Relaxed structures: AuIn2 with Sb on 7 of 14 In sites

The cell and atoms relaxed within their starting symmetry. The learned potential PET-MAD chose the sites of any additives.

The crystal (AuInSb), relaxed in r2SCAN:
{"group": "F-43m", "cell": {"a": 6.72}, "sites": [["Au", "4a", 0, 0, 0], ["In", "4d", 0.25, 0.25, 0.75], ["Sb", "4c", 0.25, 0.25, 0.25]]}
